Relaxed structures from a DFT study of interstitial H in HfSiO4 (I41/amd)

They can include metastable forms, forms that only their symmetry keeps from distorting, and reference structures, such as a clean host or a free molecule. Many lattices were held, and may come from another functional. Learned potentials proposed many of the starting structures, and made any amorphous part.

A supercell with the defect (1 H, 16 Hf, 64 O and 16 Si atoms, charge +1), relaxed in r2SCAN:
97
Lattice="-6.5812 -6.5812 -5.9708 -6.5812 6.5812 5.9708 -6.5812 6.5812 -5.9708" pbc="T T T"
O -13.172 0.43 -10.788
Si -13.145 1.642 -9.708
O -11.897 1.588 -8.665
O -14.348 1.657 -8.616
Hf -9.86 1.686 -8.137
O -9.895 -2.867 -7.792
O -9.874 -0.428 -7.845
O -16.466 3.725 -7.8
O -9.88 3.73 -7.774
O -13.136 3.714 -7.14
Si -9.876 -1.625 -6.733
Hf -13.163 1.637 -6.717
Si -16.45 4.935 -6.718
Si -9.873 4.95 -6.703
O -11.079 1.649 -6.3
O -8.656 1.652 -6.289
O -11.086 -1.62 -5.65
O -8.661 -1.628 -5.655
O -15.236 4.884 -5.637
O -8.66 4.939 -5.632
O -17.654 4.951 -5.62
O -11.089 4.962 -5.631
Hf -6.586 -1.644 -5.227
Si -9.871 1.651 -5.211
Hf -13.153 4.909 -5.229
Hf -6.59 4.939 -5.232
O -6.573 -3.721 -4.81
O -13.164 0.431 -4.811
O -6.571 0.434 -4.817
O -13.159 2.854 -4.81
O -6.56 2.862 -4.81
O -13.327 7.015 -4.778
H -15.159 6.876 -4.354
O -16.144 6.999 -4.275
O -9.874 0.438 -4.14
O -9.88 2.869 -4.145
O -9.857 7.02 -4.136
Hf -9.871 -1.642 -3.736
Si -13.164 1.641 -3.728
Si -6.573 1.644 -3.738
Hf -16.481 4.81 -3.728
Hf -9.876 4.947 -3.721
Si -13.158 8.254 -3.721
O -7.795 -1.644 -3.319
O -5.364 -1.634 -3.313
O -14.402 4.928 -3.315
O -7.797 4.93 -3.318
O -11.967 4.952 -3.327
O -5.366 4.956 -3.321
O -14.385 1.647 -2.657
O -7.791 1.646 -2.667
O -5.363 1.638 -2.651
O -11.94 8.213 -2.661
O -11.953 1.645 -2.647
O -14.381 8.267 -2.644
Hf -9.873 1.651 -2.266
Si -6.581 -1.642 -2.238
Hf -3.291 1.622 -2.225
Si -13.176 4.939 -2.241
Si -6.585 4.942 -2.241
Hf -9.856 8.232 -2.245
O -9.853 -0.418 -1.807
O -3.286 -0.432 -1.824
O -9.902 3.726 -1.831
O -9.864 6.155 -1.821
O -13.168 3.723 -1.164
O -6.564 3.724 -1.17
O -13.174 6.157 -1.169
O -6.589 6.152 -1.161
O -13.149 10.305 -1.159
O -6.595 -0.433 -1.147
Hf -6.574 1.658 -0.767
Hf -13.181 1.647 -0.748
Si -9.876 4.938 -0.747
Hf -13.146 8.228 -0.739
O -8.652 1.758 -0.372
O -11.099 1.622 -0.311
O -4.518 1.613 -0.313
O -2.088 1.648 -0.337
O -11.077 8.217 -0.339
O -8.649 8.224 -0.332
O -11.087 4.931 0.335
O -8.662 4.911 0.332
Si -9.859 1.76 0.682
Hf -6.578 4.94 0.744
Si -9.867 8.193 0.734
Si -3.292 1.647 0.752
O -6.551 2.861 1.153
O -3.286 2.867 1.82
O -9.866 6.994 1.822
O -9.881 9.398 1.829
O -9.905 2.844 1.857
Hf -9.875 4.946 2.242
O -7.797 4.921 2.654
O -5.365 4.946 2.65
Si -6.579 4.936 3.729
O -6.587 6.151 4.808

A supercell with the defect (1 H, 16 Hf, 64 O and 16 Si atoms, charge +1), relaxed in HSE06:
97
Lattice="-6.5812 -6.5812 -5.9708 -6.5812 6.5812 5.9708 -6.5812 6.5812 -5.9708" pbc="T T T"
O -13.166 0.433 -10.789
Si -13.145 1.643 -9.707
O -11.899 1.595 -8.661
O -14.346 1.655 -8.614
Hf -9.861 1.689 -8.132
O -9.892 -2.865 -7.795
O -9.876 -0.43 -7.845
O -16.465 3.727 -7.802
O -9.879 3.733 -7.775
O -13.139 3.718 -7.136
Si -9.876 -1.625 -6.733
Hf -13.165 1.638 -6.717
Si -16.449 4.934 -6.718
Si -9.873 4.95 -6.702
O -11.077 1.652 -6.301
O -8.66 1.654 -6.291
O -8.664 -1.629 -5.652
O -11.083 -1.623 -5.648
O -17.651 4.945 -5.618
O -15.238 4.884 -5.635
O -8.662 4.94 -5.629
O -11.086 4.959 -5.628
Hf -6.586 -1.645 -5.227
Si -9.872 1.651 -5.21
Hf -13.154 4.908 -5.228
Hf -6.59 4.938 -5.231
O -6.576 -3.724 -4.813
O -13.165 0.434 -4.814
O -6.571 0.436 -4.82
O -13.162 2.851 -4.812
O -6.563 2.859 -4.813
O -13.325 7.017 -4.779
H -15.162 6.877 -4.358
O -16.142 7.001 -4.28
O -9.873 0.44 -4.138
O -9.879 2.865 -4.141
O -9.86 7.023 -4.134
Hf -9.871 -1.643 -3.736
Si -13.164 1.64 -3.728
Si -6.573 1.644 -3.738
Hf -16.481 4.806 -3.727
Hf -9.875 4.947 -3.72
Si -13.161 8.253 -3.72
O -7.793 -1.643 -3.32
O -5.367 -1.635 -3.315
O -14.4 4.929 -3.317
O -7.793 4.933 -3.32
O -11.971 4.951 -3.33
O -5.367 4.951 -3.322
O -14.382 1.644 -2.654
O -7.788 1.645 -2.665
O -11.944 8.215 -2.658
O -11.955 1.643 -2.646
O -5.365 1.64 -2.65
O -14.38 8.263 -2.641
Hf -9.872 1.651 -2.267
Si -6.581 -1.641 -2.238
Hf -3.291 1.62 -2.224
Si -13.176 4.939 -2.241
Si -6.584 4.942 -2.241
Hf -9.858 8.232 -2.246
O -9.856 -0.422 -1.81
O -3.288 -0.435 -1.825
O -9.899 3.73 -1.833
O -9.866 6.152 -1.824
O -13.168 3.726 -1.162
O -6.566 3.727 -1.167
O -13.174 6.154 -1.166
O -6.585 6.15 -1.159
O -13.15 10.307 -1.157
O -6.592 -0.435 -1.145
Hf -6.573 1.659 -0.768
Hf -13.181 1.647 -0.748
Si -9.876 4.938 -0.748
Hf -13.146 8.227 -0.739
O -8.653 1.755 -0.377
O -11.095 1.629 -0.315
O -4.515 1.617 -0.316
O -2.09 1.647 -0.338
O -11.076 8.217 -0.341
O -8.653 8.223 -0.334
O -11.084 4.931 0.337
O -8.664 4.914 0.334
Si -9.858 1.762 0.68
Hf -6.577 4.94 0.744
Si -9.867 8.193 0.735
Si -3.292 1.648 0.752
O -6.556 2.859 1.152
O -3.286 2.864 1.823
O -9.867 6.996 1.824
O -9.88 9.396 1.832
O -9.902 2.843 1.857
Hf -9.875 4.947 2.241
O -5.368 4.945 2.648
O -7.795 4.925 2.653
Si -6.579 4.937 3.73
O -6.585 6.148 4.811

A supercell with the defect (1 H, 16 Hf, 64 O and 16 Si atoms, charge +1), relaxed in PBEsol:
97
Lattice="-6.5812 -6.5812 -5.9708 -6.5812 6.5812 5.9708 -6.5812 6.5812 -5.9708" pbc="T T T"
O -13.178 0.429 -10.797
Si -13.147 1.643 -9.707
O -11.896 1.584 -8.655
O -14.352 1.662 -8.606
Hf -9.858 1.683 -8.141
O -9.87 -0.426 -7.857
O -9.899 -2.87 -7.8
O -16.472 3.723 -7.811
O -9.886 3.728 -7.783
O -13.132 3.712 -7.129
Si -9.876 -1.625 -6.734
Hf -13.161 1.637 -6.718
Si -16.45 4.934 -6.72
Si -9.874 4.95 -6.703
O -11.082 1.647 -6.31
O -8.654 1.654 -6.296
O -11.088 -1.617 -5.641
O -8.659 -1.63 -5.645
O -15.233 4.871 -5.63
O -8.658 4.934 -5.622
O -17.655 4.96 -5.611
O -11.093 4.969 -5.62
Hf -6.586 -1.644 -5.226
Si -9.873 1.651 -5.211
Hf -13.155 4.903 -5.226
Hf -6.589 4.94 -5.231
O -6.574 -3.718 -4.819
O -13.167 0.428 -4.82
O -6.573 0.432 -4.827
O -13.155 2.853 -4.82
O -6.559 2.866 -4.819
O -13.383 7.01 -4.773
H -15.09 6.883 -4.389
O -16.104 6.996 -4.274
O -9.874 0.435 -4.13
O -9.886 2.871 -4.135
O -9.852 7.017 -4.126
Hf -9.871 -1.642 -3.737
Si -13.165 1.638 -3.727
Si -6.574 1.645 -3.738
Hf -16.477 4.821 -3.732
Hf -9.875 4.947 -3.721
Si -13.164 8.257 -3.716
O -7.798 -1.644 -3.326
O -5.364 -1.63 -3.321
O -14.403 4.914 -3.323
O -7.798 4.927 -3.328
O -11.966 4.961 -3.338
O -5.363 4.963 -3.332
O -7.795 1.648 -2.659
O -11.937 8.203 -2.656
O -14.389 1.649 -2.647
O -11.952 1.64 -2.635
O -5.363 1.636 -2.641
O -14.381 8.285 -2.624
Hf -9.876 1.652 -2.264
Si -6.582 -1.64 -2.236
Hf -3.293 1.624 -2.226
Si -13.175 4.938 -2.239
Si -6.583 4.943 -2.242
Hf -9.856 8.232 -2.245
O -9.848 -0.416 -1.818
O -3.283 -0.43 -1.834
O -9.909 3.725 -1.841
O -9.861 6.157 -1.829
O -13.161 3.72 -1.153
O -6.56 3.723 -1.162
O -13.179 6.16 -1.159
O -6.591 6.154 -1.151
O -6.599 -0.43 -1.132
O -13.141 10.304 -1.148
Hf -6.579 1.66 -0.77
Hf -13.183 1.647 -0.746
Si -9.877 4.937 -0.747
Hf -13.147 8.229 -0.737
O -8.652 1.771 -0.387
O -11.079 8.217 -0.35
O -11.102 1.612 -0.318
O -4.527 1.604 -0.318
O -2.089 1.653 -0.347
O -8.646 8.228 -0.341
O -11.09 4.934 0.346
O -8.659 4.905 0.343
Si -9.858 1.754 0.684
Hf -6.578 4.94 0.744
Si -9.867 8.195 0.735
Si -3.294 1.647 0.752
O -6.545 2.86 1.141
O -3.29 2.869 1.829
O -9.865 6.993 1.832
O -9.885 9.402 1.84
O -9.914 2.843 1.869
Hf -9.876 4.944 2.243
O -7.8 4.915 2.645
O -5.363 4.949 2.64
Si -6.579 4.936 3.73
O -6.592 6.154 4.817

A supercell with the defect (1 H, 16 Hf, 64 O and 16 Si atoms, charge +1), relaxed in RPBE:
97
Lattice="-6.5812 -6.5812 -5.9708 -6.5812 6.5812 5.9708 -6.5812 6.5812 -5.9708" pbc="T T T"
O -13.187 0.425 -10.788
Si -13.146 1.642 -9.707
O -11.891 1.572 -8.667
O -14.354 1.668 -8.615
Hf -9.86 1.683 -8.139
O -9.905 -2.873 -7.79
O -9.866 -0.422 -7.849
O -16.48 3.72 -7.801
O -9.891 3.725 -7.772
O -13.124 3.708 -7.141
Si -9.876 -1.623 -6.734
Hf -13.161 1.637 -6.718
Si -16.449 4.934 -6.719
Si -9.873 4.951 -6.703
O -11.085 1.641 -6.3
O -8.649 1.656 -6.286
O -11.091 -1.61 -5.651
O -8.655 -1.633 -5.656
O -15.229 4.862 -5.64
O -8.654 4.929 -5.632
O -17.658 4.968 -5.621
O -11.095 4.977 -5.63
Hf -6.586 -1.644 -5.226
Si -9.872 1.651 -5.211
Hf -13.154 4.906 -5.227
Hf -6.589 4.94 -5.232
O -6.567 -3.715 -4.808
O -13.172 0.424 -4.81
O -6.576 0.428 -4.817
O -13.148 2.858 -4.809
O -6.552 2.869 -4.809
O -13.363 7.008 -4.771
H -15.116 6.886 -4.382
O -16.114 6.992 -4.283
O -9.87 0.432 -4.14
O -9.89 2.875 -4.146
O -9.844 7.014 -4.136
Hf -9.871 -1.642 -3.737
Si -13.164 1.639 -3.728
Si -6.573 1.644 -3.738
Hf -16.479 4.818 -3.731
Hf -9.876 4.947 -3.72
Si -13.16 8.255 -3.718
O -7.802 -1.651 -3.317
O -5.36 -1.624 -3.311
O -14.407 4.911 -3.313
O -7.803 4.92 -3.317
O -11.962 4.966 -3.328
O -5.361 4.973 -3.322
O -5.359 1.63 -2.65
O -14.392 1.655 -2.658
O -7.799 1.651 -2.669
O -11.932 8.197 -2.666
O -11.948 1.636 -2.645
O -14.384 8.288 -2.638
Hf -9.875 1.651 -2.265
Si -6.582 -1.641 -2.237
Hf -3.293 1.624 -2.226
Si -13.175 4.938 -2.24
Si -6.584 4.943 -2.242
Hf -9.855 8.232 -2.245
O -9.84 -0.412 -1.806
O -3.276 -0.427 -1.824
O -9.918 3.722 -1.832
O -9.855 6.161 -1.818
O -13.156 3.717 -1.164
O -6.552 3.719 -1.172
O -13.183 6.163 -1.169
O -6.599 6.158 -1.16
O -13.135 10.3 -1.158
O -6.606 -0.427 -1.143
Hf -6.577 1.658 -0.768
Hf -13.184 1.647 -0.747
Si -9.877 4.937 -0.747
Hf -13.146 8.228 -0.738
O -8.649 1.781 -0.375
O -11.107 1.602 -0.306
O -4.528 1.598 -0.308
O -2.085 1.659 -0.338
O -11.082 8.211 -0.341
O -8.643 8.235 -0.33
O -11.093 4.937 0.336
O -8.656 4.898 0.332
Si -9.861 1.758 0.683
Hf -6.578 4.939 0.744
Si -9.867 8.194 0.734
Si -3.293 1.647 0.752
O -6.539 2.864 1.152
O -3.294 2.873 1.818
O -9.859 6.988 1.821
O -9.893 9.404 1.83
O -9.92 2.846 1.861
Hf -9.875 4.944 2.243
O -7.803 4.909 2.655
O -5.359 4.954 2.65
Si -6.579 4.936 3.729
O -6.596 6.157 4.806
